Relaxed crystal structures

CaYbN (P3m1), relaxed in r2SCAN+rVV10:
{"group": "P3m1", "cell": {"a": 3.499, "c": 6.168}, "sites": [["Ca", "1b", "1/3", "2/3", 0.195], ["Yb", "1c", "2/3", "1/3", 0.7724], ["N", "1a", 0, 0, -0.039]]}

CaMgN (R-3m), relaxed in r2SCAN+rVV10:
{"group": "R-3m", "cell": {"a": 3.564, "c": 28.06}, "sites": [["Ca", "6c", 0, 0, 0.1083], ["Mg", "6c", 0, 0, 0.3032], ["N", "6c", 0, 0, 0.3833]]}
